Relaxed crystal structures

CuCdO2 (C2/m), relaxed in r2SCAN+U:
{"group": "C2/m", "cell": {"a": 6.169, "b": 2.935, "c": 6.053, "beta": 119.73}, "sites": [["Cu", "2a", 0, 0, 0], ["Cd", "2d", 0, 0.5, 0.5], ["O", "4i", 0.6718, 0, 0.2431]]}

CuCd4O5 (C2/m), relaxed in r2SCAN+U:
{"group": "C2/m", "cell": {"a": 5.892, "b": 3.141, "c": 13.676, "beta": 100.88}, "sites": [["Cu", "2a", 0, 0, 0], ["Cd", "4i", 0.3571, 0, 0.1909], ["Cd", "4i", 0.7873, 0, 0.397], ["O", "4i", 0.6238, 0, 0.0896], ["O", "4i", 0.0759, 0, 0.2938], ["O", "2d", 0, 0.5, 0.5]]}

CuHgO2 (C2/m), relaxed in r2SCAN+U:
{"group": "C2/m", "cell": {"a": 6.759, "b": 2.959, "c": 6.176, "beta": 116.23}, "sites": [["Cu", "2a", 0, 0, 0], ["Hg", "2d", 0, 0.5, 0.5], ["O", "4i", 0.5901, 0, 0.2277]]}

CuCd2O3 (Immm), relaxed in r2SCAN+U:
{"group": "Immm", "cell": {"a": 12.21, "b": 3.753, "c": 3.154}, "sites": [["Cu", "2a", 0, 0, 0], ["Cd", "4e", 0.3472, 0, 0], ["O", "2d", 0.5, 0, 0.5], ["O", "4e", 0.1612, 0, 0]]}

Na4CuO3 (Cm), relaxed in r2SCAN+U:
{"group": "Cm", "cell": {"a": 5.992, "b": 10.658, "c": 3.544, "beta": 111.16}, "sites": [["Cu", "2a", 0.047, 0, 0.097], ["O", "2a", 0.3937, 0, 0.3145], ["O", "4b", 0.9752, 0.169, 0.0484], ["Na", "4b", 0.2041, 0.3562, 0.3708], ["Na", "4b", 0.2834, 0.1447, 0.7571]]}

Cu2CoO2 (Cccm), relaxed in r2SCAN+U:
{"group": "Cccm", "cell": {"a": 5.787, "b": 9.867, "c": 5.776}, "sites": [["Co", "4a", 0, 0, 0.25], ["Cu", "4d", 0, 0.5, 0], ["Cu", "4e", 0.25, 0.25, 0], ["O", "8l", 0.2021, 0.0675, 0]]}

CuCdO2 (Pmma), relaxed in r2SCAN+U:
{"group": "Pmma", "cell": {"a": 6.685, "b": 4.11, "c": 3.406}, "sites": [["Cu", "2a", 0, 0, 0], ["O", "2e", 0.25, 0, 0.28], ["O", "2b", 0, 0.5, 0], ["Cd", "2f", 0.25, 0.5, 0.5247]]}

CuAs2O6 (C2/m), relaxed in r2SCAN+U:
{"group": "C2/m", "cell": {"a": 4.876, "b": 8.139, "c": 4.522, "beta": 95.51}, "sites": [["Cu", "2a", 0, 0, 0], ["As", "4h", 0, 0.3339, 0.5], ["O", "4i", 0.6145, 0, 0.2771], ["O", "8j", 0.1641, 0.181, 0.2749]]}
